Relaxed structures from a DFT study of a C dangling bond (backed by three Si) near the interface of Al2O3 on 4H-SiC(0001)

They can include metastable forms and reference structures, such as a clean host or a free molecule. Learned potentials proposed many of the starting structures, and made any amorphous part.

A reaction's end (Al50C75H5O81Si75, charge +1), relaxed in r2SCAN:
286
Lattice="11.0974 0 0 -0.4268 11.0892 0 0.2194 0.2714 24.2736" pbc="T T T"
C 8.166 0.781 0.123
C 10.32 3.052 0.189
C 7.309 3.737 0.205
C 4.28 4.427 0.173
C 6.473 6.646 0.224
C 0.417 8.229 0.228
C 5.572 9.616 0.182
C 0.053 0.033 0.284
C 5.17 1.506 0.314
C 3.422 7.501 0.281
C 8.634 8.902 0.3
C 2.583 10.467 0.3
C 2.214 2.323 0.362
C 1.28 5.228 0.351
C 9.445 5.969 0.414
Si 6.472 0.25 0.813
Si 0.459 1.816 0.836
Si 8.595 2.506 0.786
Si 5.604 3.259 0.846
Si 4.73 6.177 0.775
Si 6.861 8.387 0.817
Si 7.714 5.438 0.911
Si 1.692 7.013 0.858
Si 3.915 9.194 0.911
Si 8.975 10.669 0.875
Si 3.49 1.063 0.988
Si 2.63 4.045 0.986
Si 10.695 4.72 1.026
Si 9.891 7.691 0.994
Si 0.889 9.89 0.952
C 6.46 0.284 2.727
C 0.481 1.775 2.741
C 8.593 2.51 2.716
C 5.596 3.258 2.747
C 4.726 6.213 2.708
C 6.889 8.425 2.726
C 3.466 1.048 2.827
C 2.607 4.014 2.831
C 7.722 5.46 2.789
C 1.738 6.958 2.764
C 9.869 7.691 2.843
C 3.881 9.193 2.781
C 0.909 9.915 2.809
C 9.013 10.655 2.76
C 10.707 4.726 2.858
Si 1.752 0.552 3.426
Si 9.861 1.291 3.391
Si 6.885 2.017 3.367
Si 3.906 2.781 3.433
Si 0.9 3.494 3.44
Si 8.988 4.223 3.428
Si 6.008 4.984 3.393
Si 3.035 5.747 3.412
Si 8.148 7.191 3.416
Si 5.173 7.934 3.372
Si 2.183 8.675 3.425
Si 10.287 9.425 3.431
Si 7.303 10.149 3.387
Si 4.336 10.899 3.42
Si 0.051 6.462 3.456
C 1.754 0.55 5.308
C 9.866 1.292 5.289
C 6.878 2.021 5.273
C 3.897 2.77 5.313
C 0.904 3.497 5.317
C 9.001 4.236 5.312
C 6.014 4.988 5.288
C 3.037 5.733 5.304
C 0.052 6.46 5.33
C 8.151 7.201 5.303
C 5.169 7.939 5.276
C 2.184 8.676 5.311
C 10.292 9.428 5.31
C 7.304 10.153 5.282
C 4.321 10.898 5.303
Si 6.455 0.297 5.919
Si 3.465 1.042 5.93
Si 0.474 1.776 5.939
Si 8.576 2.513 5.927
Si 5.608 3.262 5.921
Si 2.614 4.002 5.934
Si 10.714 4.731 5.942
Si 7.723 5.477 5.927
Si 4.744 6.221 5.929
Si 1.759 6.954 5.949
Si 9.861 7.698 5.934
Si 6.872 8.432 5.926
Si 3.894 9.171 5.931
Si 0.905 9.91 5.937
Si 9.007 10.656 5.924
C 6.446 0.293 7.803
C 3.465 1.042 7.811
C 0.48 1.774 7.819
C 8.573 2.515 7.814
C 5.611 3.266 7.807
C 2.614 3.999 7.818
C 10.717 4.731 7.823
C 7.735 5.484 7.807
C 4.747 6.222 7.816
C 1.759 6.948 7.83
C 9.864 7.704 7.808
C 6.87 8.434 7.813
C 3.889 9.173 7.824
C 0.909 9.903 7.819
C 9.006 10.658 7.806
Si 8.14 0.787 8.444
Si 5.177 1.538 8.429
Si 2.192 2.274 8.448
Si 10.284 2.999 8.44
Si 4.327 4.494 8.44
Si 9.44 5.984 8.447
Si 8.577 8.93 8.445
Si 10.723 11.132 8.439
Si 7.314 3.775 8.455
Si 1.33 5.222 8.459
Si 6.459 6.706 8.461
Si 3.465 7.448 8.461
Si 0.474 8.176 8.456
Si 5.596 9.661 8.467
Si 2.611 10.412 8.458
C 8.118 0.781 10.34
C 5.177 1.552 10.301
C 10.272 2.987 10.321
C 4.328 4.489 10.334
C 9.458 6.001 10.318
C 6.467 6.702 10.349
C 8.573 8.938 10.323
C 10.727 11.119 10.322
C 2.198 2.281 10.358
C 7.325 3.797 10.369
C 1.33 5.206 10.361
C 3.456 7.444 10.36
C 0.483 8.165 10.35
C 5.584 9.654 10.375
C 2.61 10.426 10.364
Si 0.475 1.763 10.908
Si 8.555 2.503 10.899
Si 5.625 3.27 10.916
Si 2.624 4.004 10.945
Si 10.694 4.728 10.943
Si 8.997 10.657 10.912
Si 6.404 0.295 10.988
Si 3.488 1.07 10.963
Si 7.789 5.539 11.037
Si 4.763 6.218 10.953
Si 1.751 6.919 10.968
Si 9.858 7.723 10.965
Si 6.873 8.422 11.005
Si 3.875 9.166 10.967
Si 0.905 9.886 10.956
H 0.506 1.715 12.383
H 4.728 6.187 12.445
O 10.598 4.675 12.528
O 9.079 10.742 12.549
O 6.177 0.347 12.622
O 3.632 1.167 12.645
O 8.435 2.446 12.563
O 5.62 3.21 12.588
O 2.775 4.024 12.626
O 1.832 6.873 12.635
O 9.749 7.902 12.622
O 6.91 8.286 12.605
O 3.741 9.262 12.626
O 0.884 9.694 12.604
O 8.016 5.695 12.673
Al 4.034 2.937 13.547
Al 4.236 10.846 13.477
Al 9.353 4.132 13.646
Al 8.121 7.433 13.557
Al 9.566 1.066 13.749
Al 2.016 8.502 13.668
Al 10.163 9.455 13.685
Al 6.907 2.373 13.75
Al 2.55 5.446 13.913
O 10.324 2.643 14.133
O 10.474 11.138 14.425
O 7.965 1.04 14.611
O 5.155 1.991 14.631
O 7.74 3.779 14.591
O 8.699 8.924 14.62
O 2.712 10.162 14.618
O 3.942 4.427 14.709
O 2.873 7.113 14.727
O 0.473 8.785 14.779
O 2.028 1.688 14.908
Al 1.085 11.067 14.885
Al 0.705 2.818 15.048
O 1.27 4.568 14.953
O 9.759 5.263 15.033
O 7.613 6.837 15.24
O 5.124 10.534 15.178
Al 7.939 5.151 15.71
Al 6.699 11.202 15.794
Al 0.135 5.509 15.957
Al 3.799 9.648 16.086
Al 4.752 1.365 16.217
Al 8.137 8.395 16.21
Al 4.451 4.41 16.39
Al 2.842 7.183 16.48
O 10.941 2.398 16.628
O 0.974 6.9 16.632
Al 0.372 8.624 16.589
O 0.572 10.69 16.646
O 6.236 4.413 16.753
O 4.523 8.041 16.823
O 6.401 1.393 16.904
O 2.294 8.9 16.876
O 7.371 10.026 16.913
O 4.071 2.783 17.099
O 3.438 11.157 17.061
O 3.267 5.553 17.243
O 9.699 8.457 17.15
O 8.89 5.072 17.298
Al 0.209 0.96 17.564
O 0.345 4.707 17.615
Al 6.837 2.97 17.673
Al 10.03 3.584 17.73
O 7.285 7.462 17.714
Al 1.895 10.451 17.889
O 8.515 2.652 18.091
Al 5.62 7.792 18.197
Al 8.629 6.476 18.329
O 1.81 1.136 18.429
Al 1.888 5.172 18.363
Al 3.304 2.107 18.527
O 9.643 11.249 18.576
O 0.559 9.071 18.66
Al 7.129 10.316 18.699
Al 9.881 9.043 18.945
O 5.547 9.487 18.907
O 10.627 2.632 19.226
O 2.417 3.567 19.158
O 6.142 3.454 19.344
Al 9.126 1.505 19.397
O 9.81 7.216 19.419
O 2.672 10.005 19.385
O 4.596 1.182 19.475
O 5.346 6.467 19.505
O 7.371 0.819 19.569
O 8.205 9.294 19.625
O 8.098 5.494 19.727
O 1.703 6.406 19.666
Al 4.296 10.468 19.677
Al 6.438 5.107 19.926
Al 1.755 8.414 19.865
Al 1.06 2.799 20.026
Al 5.927 2.036 20.435
O 3.358 8.114 20.619
Al 9.361 6.222 20.868
O 10.189 9.793 21.028
O 1.507 1.381 21.084
Al 4.439 6.899 21.056
O 9.595 1.265 21.239
O 0.747 4.092 21.176
Al 11.114 0.388 21.424
Al 1.61 5.691 21.356
Al 8.508 9.168 21.422
O 4.495 10.326 21.445
O 4.447 2.545 21.598
O 3.465 5.438 21.585
O 11.035 6.683 21.626
O 1.347 9.064 21.556
O 8.298 7.363 21.713
O 7.181 2.338 21.796
O 6.442 5.143 21.773
O 5.747 7.886 21.836
O 9.255 4.65 21.978
Al 3.018 9.318 22.046
O 7.256 10.364 21.951
Al 3.032 1.439 22.117
Al 8.222 0.946 22.39
Al 7.65 3.947 22.514
Al 5.744 9.598 22.491
Al 3.991 4.045 22.619
H 11.014 6.696 22.596
Al 6.881 6.782 22.573
Al 10.856 4.133 22.683
Al -0.019 9.196 22.705
O 2.729 10.958 23.045
O 3.55 8.039 23.125
O -0.053 11.069 23.096
O 2.627 2.817 23.163
O 1.196 5.288 23.186
O 9.274 9.131 23.153
H 5.37 1.763 23.493
H 9.611 6.275 23.6

A reaction's end (Al50C75H5O81Si75, charge +1), relaxed in r2SCAN:
286
Lattice="11.0974 0 0 -0.4268 11.0892 0 0.2194 0.2714 24.2736" pbc="T T T"
C 8.171 0.779 0.131
C 10.314 3.07 0.206
C 7.307 3.741 0.208
C 4.278 4.437 0.174
C 6.486 6.66 0.221
C 0.419 8.207 0.207
C 5.576 9.618 0.197
C 0.039 0.038 0.287
C 5.17 1.509 0.316
C 3.415 7.514 0.288
C 2.579 10.474 0.298
C 2.211 2.332 0.365
C 1.281 5.232 0.373
C 9.455 5.981 0.44
C 8.637 8.891 0.421
Si 6.474 0.258 0.82
Si 0.453 1.818 0.836
Si 8.595 2.512 0.795
Si 5.6 3.264 0.846
Si 4.726 6.185 0.775
Si 7.724 5.439 0.91
Si 1.691 7.008 0.875
Si 6.842 8.392 0.872
Si 3.908 9.202 0.919
Si 0.873 9.884 0.911
Si 8.988 10.686 0.9
Si 3.485 1.068 0.989
Si 2.629 4.05 0.998
Si 10.701 4.728 1.06
Si 9.933 7.682 1.056
C 6.458 0.285 2.735
C 0.478 1.773 2.747
C 8.591 2.509 2.724
C 4.725 6.215 2.711
C 3.464 1.049 2.829
C 5.595 3.259 2.75
C 2.608 4.012 2.842
C 7.724 5.461 2.792
C 1.739 6.955 2.78
C 6.877 8.42 2.76
C 3.878 9.194 2.789
C 0.905 9.908 2.792
C 9.002 10.647 2.78
C 10.71 4.723 2.885
C 9.881 7.685 2.885
Si 1.747 0.545 3.422
Si 9.859 1.289 3.4
Si 6.882 2.018 3.374
Si 3.904 2.779 3.439
Si 8.987 4.22 3.44
Si 6.008 4.984 3.396
Si 3.036 5.744 3.421
Si 8.148 7.187 3.434
Si 5.162 7.933 3.39
Si 2.177 8.677 3.428
Si 10.292 9.428 3.446
Si 7.296 10.15 3.407
Si 4.332 10.901 3.426
Si 0.901 3.487 3.453
Si 0.059 6.455 3.486
C 1.751 0.545 5.308
C 9.864 1.29 5.297
C 6.875 2.019 5.28
C 3.896 2.767 5.319
C 0.904 3.491 5.329
C 8.999 4.234 5.322
C 6.013 4.986 5.292
C 3.037 5.729 5.312
C 8.15 7.197 5.317
C 5.163 7.935 5.29
C 2.18 8.674 5.316
C 10.291 9.427 5.323
C 7.299 10.15 5.297
C 4.318 10.896 5.309
C 0.054 6.455 5.352
Si 6.451 0.295 5.928
Si 3.462 1.039 5.934
Si 0.474 1.77 5.944
Si 8.574 2.511 5.936
Si 5.606 3.26 5.928
Si 2.613 3.998 5.943
Si 7.721 5.473 5.938
Si 4.743 6.216 5.938
Si 9.861 7.696 5.946
Si 6.868 8.429 5.937
Si 3.89 9.169 5.939
Si 0.904 9.908 5.945
Si 9.005 10.655 5.934
Si 10.714 4.725 5.954
Si 1.76 6.951 5.96
C 6.443 0.291 7.81
C 3.462 1.039 7.814
C 0.478 1.77 7.825
C 8.57 2.512 7.822
C 5.609 3.263 7.813
C 2.613 3.995 7.826
C 10.716 4.726 7.833
C 7.732 5.479 7.816
C 4.746 6.216 7.824
C 1.759 6.944 7.838
C 9.863 7.7 7.817
C 6.867 8.429 7.821
C 3.887 9.17 7.829
C 0.908 9.9 7.824
C 9.004 10.654 7.814
Si 8.138 0.784 8.45
Si 5.174 1.535 8.434
Si 10.282 2.995 8.447
Si 4.325 4.489 8.45
Si 10.721 11.128 8.444
Si 2.19 2.27 8.455
Si 7.31 3.771 8.465
Si 1.329 5.217 8.467
Si 9.438 5.978 8.455
Si 6.457 6.701 8.469
Si 3.464 7.443 8.467
Si 0.474 8.172 8.461
Si 8.575 8.927 8.451
Si 5.594 9.657 8.472
Si 2.609 10.409 8.462
C 8.117 0.779 10.344
C 5.174 1.548 10.305
C 10.271 2.983 10.327
C 4.325 4.483 10.344
C 9.456 5.995 10.325
C 8.57 8.934 10.327
C 10.725 11.114 10.325
C 2.196 2.275 10.365
C 7.32 3.792 10.379
C 1.328 5.2 10.37
C 6.464 6.697 10.356
C 3.455 7.437 10.363
C 0.483 8.16 10.353
C 5.582 9.651 10.377
C 2.609 10.42 10.365
Si 0.473 1.758 10.912
Si 8.554 2.501 10.904
Si 5.619 3.263 10.93
Si 8.995 10.652 10.915
Si 6.403 0.292 10.987
Si 3.486 1.062 10.965
Si 2.622 3.998 10.956
Si 10.692 4.724 10.953
Si 7.786 5.534 11.044
Si 4.761 6.213 10.96
Si 1.75 6.914 10.972
Si 9.857 7.717 10.965
Si 6.871 8.418 11.008
Si 3.874 9.158 10.965
Si 0.904 9.881 10.955
H 0.5 1.71 12.388
O 10.594 4.669 12.538
H 4.724 6.183 12.453
O 6.179 0.347 12.619
O 3.63 1.15 12.645
O 8.439 2.45 12.567
O 5.606 3.194 12.603
O 2.771 4.014 12.637
O 1.833 6.866 12.637
O 9.75 7.893 12.619
O 6.906 8.281 12.607
O 3.743 9.246 12.62
O 0.884 9.692 12.601
O 9.077 10.738 12.55
O 8.014 5.691 12.679
Al 4.244 10.825 13.471
Al 4.008 2.903 13.569
Al 8.121 7.428 13.552
Al 9.572 1.061 13.748
Al 6.904 2.37 13.748
Al 9.351 4.122 13.657
Al 2.013 8.49 13.665
Al 10.172 9.445 13.68
Al 2.555 5.436 13.922
O 10.324 2.637 14.148
O 10.493 11.135 14.409
O 7.965 1.039 14.598
O 5.145 1.959 14.646
O 7.734 3.772 14.597
O 8.698 8.92 14.603
O 2.709 10.156 14.598
O 3.933 4.403 14.732
O 2.881 7.096 14.729
O 0.47 8.746 14.757
O 2.052 1.715 14.873
Al 1.109 11.092 14.852
Al 0.712 2.826 15.05
O 1.268 4.571 14.962
O 9.758 5.243 15.058
O 5.149 10.452 15.119
O 7.621 6.828 15.237
Al 7.937 5.141 15.719
Al 6.677 11.178 15.74
Al 0.138 5.508 15.971
Al 3.819 9.62 16.049
Al 4.739 1.391 16.25
Al 8.145 8.385 16.192
Al 4.439 4.405 16.415
Al 2.843 7.167 16.484
O 10.979 2.398 16.641
O 0.978 6.897 16.638
Al 0.391 8.625 16.56
O 0.605 10.695 16.604
O 6.228 4.39 16.759
O 4.53 8.013 16.817
O 2.308 8.889 16.843
O 6.401 1.366 16.899
O 7.36 10.016 16.863
O 3.476 11.128 17.018
O 4.053 2.786 17.144
O 9.716 8.48 17.106
O 8.862 5.044 17.321
O 3.253 5.543 17.274
Al 0.253 0.949 17.556
O 0.33 4.72 17.638
Al 6.86 2.948 17.67
Al 10.038 3.568 17.742
O 7.294 7.448 17.708
Al 1.933 10.454 17.841
O 8.536 2.603 18.071
Al 5.629 7.784 18.184
Al 8.62 6.454 18.349
O 1.85 1.101 18.407
Al 1.866 5.183 18.407
Al 3.279 2.131 18.583
O 0.571 9.093 18.628
Al 7.085 10.356 18.613
O 9.691 11.221 18.558
Al 9.89 9.067 18.868
O 5.546 9.485 18.887
O 10.623 2.63 19.247
O 2.37 3.566 19.215
O 6.174 3.453 19.346
O 2.719 9.984 19.321
Al 9.161 1.464 19.396
O 9.791 7.257 19.396
O 4.598 1.191 19.487
O 5.355 6.463 19.502
O 8.184 9.331 19.502
O 7.371 0.813 19.556
O 1.684 6.453 19.677
Al 4.313 10.477 19.672
O 8.125 5.516 19.777
Al 1.781 8.441 19.817
Al 6.464 5.107 19.926
Al 1.003 2.848 20.127
Al 5.94 2.045 20.444
O 3.35 8.131 20.635
Al 9.448 6.293 20.901
Al 4.41 6.89 21.029
O 1.485 1.383 21.115
O 10.137 9.646 21.068
O 9.627 1.147 21.203
O 0.662 4.21 21.18
Al 8.42 9.195 21.233
Al 1.505 5.835 21.424
O 4.515 10.337 21.445
O 1.369 9.202 21.475
Al 10.728 11.327 21.481
O 4.448 2.57 21.601
O 3.421 5.477 21.597
O 11.02 6.909 21.727
O 8.251 7.406 21.691
O 7.226 2.335 21.789
O 6.43 5.132 21.773
O 5.713 7.879 21.839
O 9.248 4.73 22.02
Al 3.024 9.357 22.045
O 7.275 10.339 21.965
Al 3.026 1.461 22.122
Al 8.272 0.937 22.39
Al 7.664 3.956 22.517
Al 0.042 8.615 22.501
Al 5.74 9.591 22.509
Al 3.956 4.08 22.614
Al 6.824 6.754 22.561
Al 10.842 4.222 22.733
O 2.727 10.983 23.044
H 8.86 7.983 23.075
O 3.512 8.074 23.139
O 2.619 2.835 23.164
O 1.214 5.282 23.214
O 9.192 8.894 23.243
O 10.86 11.052 23.154
H 5.37 1.769 23.496
H 9.775 6.277 23.627

A reaction's end (Al50C75H5O81Si75, charge +1), relaxed in HSE06:
286
Lattice="11.0974 0 0 -0.4268 11.0892 0 0.2194 0.2714 24.2736" pbc="T T T"
C 8.167 0.785 0.131
C 10.321 3.06 0.197
C 7.31 3.741 0.214
C 4.283 4.43 0.185
C 6.476 6.651 0.233
C 0.418 8.238 0.241
C 5.574 9.619 0.194
C 0.054 0.041 0.287
C 5.172 1.512 0.326
C 1.28 5.233 0.345
C 3.426 7.51 0.29
C 8.637 8.907 0.302
C 2.585 10.474 0.296
C 2.218 2.327 0.364
C 9.448 5.975 0.421
Si 6.473 0.254 0.823
Si 0.461 1.823 0.845
Si 8.597 2.511 0.795
Si 4.732 6.184 0.786
Si 6.866 8.393 0.827
Si 5.606 3.263 0.859
Si 7.718 5.442 0.92
Si 1.694 7.017 0.866
Si 3.915 9.202 0.923
Si 8.977 10.673 0.885
Si 3.491 1.068 0.999
Si 2.629 4.05 0.993
Si 10.698 4.726 1.034
Si 9.892 7.697 1.004
Si 0.892 9.899 0.963
C 6.462 0.289 2.734
C 0.483 1.78 2.748
C 8.596 2.514 2.721
C 4.728 6.217 2.715
C 6.891 8.429 2.733
C 3.468 1.053 2.837
C 5.599 3.263 2.756
C 2.608 4.019 2.837
C 7.724 5.464 2.796
C 1.74 6.963 2.77
C 3.883 9.199 2.791
C 0.912 9.921 2.818
C 9.015 10.66 2.768
C 10.71 4.731 2.865
C 9.871 7.696 2.851
Si 1.754 0.558 3.433
Si 9.864 1.296 3.396
Si 6.888 2.021 3.372
Si 3.907 2.786 3.438
Si 0.901 3.498 3.445
Si 8.991 4.227 3.432
Si 6.01 4.989 3.399
Si 3.037 5.752 3.417
Si 8.15 7.196 3.421
Si 5.175 7.94 3.376
Si 2.185 8.679 3.431
Si 10.289 9.431 3.436
Si 7.306 10.154 3.392
Si 4.338 10.905 3.427
Si 0.054 6.467 3.461
C 1.756 0.554 5.312
C 9.868 1.297 5.292
C 6.88 2.025 5.275
C 3.899 2.775 5.316
C 0.906 3.5 5.321
C 9.004 4.239 5.314
C 6.016 4.992 5.291
C 3.039 5.737 5.306
C 0.054 6.464 5.333
C 8.153 7.205 5.305
C 5.171 7.943 5.278
C 2.186 8.68 5.314
C 10.294 9.432 5.314
C 7.306 10.157 5.285
C 4.323 10.902 5.307
Si 6.457 0.301 5.92
Si 3.468 1.046 5.931
Si 0.476 1.78 5.94
Si 8.578 2.517 5.928
Si 5.611 3.266 5.922
Si 2.615 4.007 5.935
Si 10.717 4.735 5.942
Si 7.726 5.481 5.927
Si 4.746 6.225 5.929
Si 1.76 6.957 5.95
Si 9.863 7.703 5.933
Si 6.874 8.437 5.926
Si 3.896 9.175 5.932
Si 0.907 9.914 5.938
Si 9.009 10.661 5.924
C 6.448 0.297 7.802
C 3.467 1.046 7.81
C 0.482 1.778 7.818
C 8.574 2.518 7.813
C 5.614 3.27 7.806
C 2.616 4.003 7.817
C 10.719 4.735 7.821
C 7.737 5.488 7.804
C 4.749 6.226 7.814
C 1.761 6.951 7.829
C 9.866 7.707 7.806
C 6.872 8.438 7.809
C 3.891 9.177 7.822
C 0.911 9.907 7.817
C 9.008 10.662 7.805
Si 8.141 0.791 8.441
Si 5.179 1.541 8.425
Si 2.194 2.278 8.446
Si 10.285 3.003 8.434
Si 4.329 4.497 8.435
Si 9.442 5.987 8.442
Si 8.578 8.933 8.439
Si 10.725 11.134 8.434
Si 7.317 3.779 8.453
Si 1.331 5.225 8.457
Si 6.461 6.71 8.455
Si 3.466 7.452 8.457
Si 0.476 8.179 8.452
Si 5.597 9.664 8.463
Si 2.613 10.416 8.455
C 8.118 0.784 10.336
C 5.18 1.555 10.295
C 10.273 2.988 10.311
C 4.332 4.491 10.326
C 9.46 6.005 10.312
C 6.468 6.706 10.337
C 0.485 8.167 10.344
C 8.573 8.941 10.315
C 10.729 11.12 10.314
C 2.2 2.284 10.353
C 7.33 3.802 10.364
C 1.33 5.208 10.36
C 3.457 7.447 10.352
C 5.585 9.657 10.368
C 2.612 10.431 10.359
Si 0.476 1.765 10.896
Si 8.558 2.505 10.893
Si 5.63 3.272 10.905
Si 2.63 4.008 10.937
Si 10.69 4.727 10.934
Si 4.766 6.222 10.939
Si 0.908 9.887 10.948
Si 9 10.659 10.901
Si 6.403 0.296 10.98
Si 3.491 1.075 10.957
Si 7.79 5.547 11.029
Si 1.754 6.922 10.961
Si 9.859 7.727 10.955
Si 6.875 8.424 10.995
Si 3.876 9.17 10.957
H 0.501 1.717 12.371
H 4.734 6.192 12.43
O 10.581 4.66 12.516
O 9.084 10.738 12.536
O 6.17 0.344 12.613
O 3.637 1.176 12.637
O 8.443 2.442 12.556
O 5.633 3.207 12.576
O 2.791 4.027 12.617
O 1.838 6.877 12.625
O 9.749 7.906 12.609
O 6.912 8.289 12.593
O 3.74 9.267 12.614
O 0.887 9.693 12.594
O 8.004 5.715 12.658
Al 4.057 2.943 13.529
Al 8.118 7.428 13.54
Al 4.229 10.849 13.467
Al 9.367 4.093 13.646
Al 9.563 1.048 13.744
Al 6.911 2.366 13.742
Al 2.026 8.5 13.653
Al 10.156 9.449 13.669
Al 2.555 5.43 13.912
O 10.331 2.615 14.132
O 10.456 11.116 14.427
O 7.96 1.03 14.601
O 5.162 1.995 14.624
O 7.749 3.772 14.577
O 8.7 8.909 14.608
O 2.718 10.144 14.612
O 3.945 4.415 14.704
O 2.873 7.097 14.717
O 0.485 8.808 14.768
O 2.005 1.635 14.922
O 1.277 4.536 14.946
Al 1.066 11.017 14.886
O 9.773 5.222 15.035
Al 0.708 2.783 15.053
O 7.636 6.824 15.233
O 5.108 10.555 15.188
Al 7.968 5.14 15.694
Al 6.697 11.202 15.794
Al 0.148 5.478 15.952
Al 3.787 9.642 16.086
Al 4.755 1.341 16.202
Al 8.144 8.384 16.2
Al 4.449 4.382 16.385
Al 2.836 7.168 16.47
O 10.941 2.382 16.635
O 0.966 6.888 16.6
Al 0.374 8.613 16.572
O 0.559 10.661 16.657
O 6.228 4.389 16.753
O 4.513 8.04 16.826
O 6.402 1.387 16.902
O 2.283 8.884 16.869
O 7.369 10.017 16.904
O 4.064 2.756 17.091
O 9.706 8.451 17.14
O 3.43 11.145 17.067
O 3.263 5.536 17.233
O 8.89 5.061 17.295
Al 0.206 0.941 17.567
O 0.352 4.694 17.611
Al 6.835 2.96 17.678
Al 10.036 3.57 17.733
O 7.284 7.458 17.706
Al 1.887 10.425 17.895
O 8.515 2.651 18.099
Al 5.62 7.791 18.192
Al 8.613 6.457 18.326
O 1.804 1.102 18.439
Al 1.897 5.143 18.363
Al 3.3 2.07 18.515
O 9.629 11.25 18.569
O 0.556 9.053 18.681
Al 7.142 10.311 18.696
Al 9.877 9.01 18.927
O 5.558 9.48 18.91
O 10.63 2.626 19.233
O 2.414 3.535 19.152
Al 9.126 1.498 19.399
O 6.139 3.448 19.351
O 9.796 7.2 19.408
O 2.686 9.966 19.376
O 4.593 1.167 19.485
O 5.346 6.464 19.506
O 7.373 0.812 19.567
O 8.221 9.295 19.628
O 8.089 5.489 19.729
O 1.716 6.375 19.664
Al 4.299 10.453 19.681
Al 6.433 5.101 19.934
Al 1.75 8.404 19.885
Al 1.06 2.784 20.037
Al 5.921 2.032 20.44
O 3.337 8.086 20.654
Al 9.351 6.218 20.866
O 1.507 1.372 21.101
Al 4.442 6.887 21.061
O 10.191 9.8 21.063
O 9.588 1.26 21.244
O 0.759 4.069 21.198
Al 11.107 0.392 21.445
Al 1.619 5.668 21.352
Al 8.514 9.173 21.431
O 4.486 10.306 21.451
O 4.443 2.533 21.611
O 3.472 5.424 21.595
O 11.04 6.647 21.604
O 1.344 9.065 21.575
O 8.304 7.366 21.718
O 7.177 2.334 21.799
O 6.445 5.142 21.778
O 5.747 7.873 21.842
O 9.251 4.651 21.98
O 7.25 10.357 21.959
Al 3.031 1.435 22.134
Al 3.017 9.305 22.063
Al 8.215 0.941 22.395
Al 7.649 3.944 22.521
Al 5.737 9.584 22.503
Al 3.997 4.036 22.635
H 11.022 6.697 22.568
Al 6.888 6.779 22.58
Al 10.853 4.152 22.692
Al -0.023 9.215 22.725
O 2.735 10.955 23.067
O -0.056 11.083 23.12
O 2.637 2.809 23.186
O 1.194 5.303 23.198
O 3.573 8.058 23.154
O 9.27 9.135 23.174
H 5.372 1.772 23.506
H 9.618 6.282 23.607
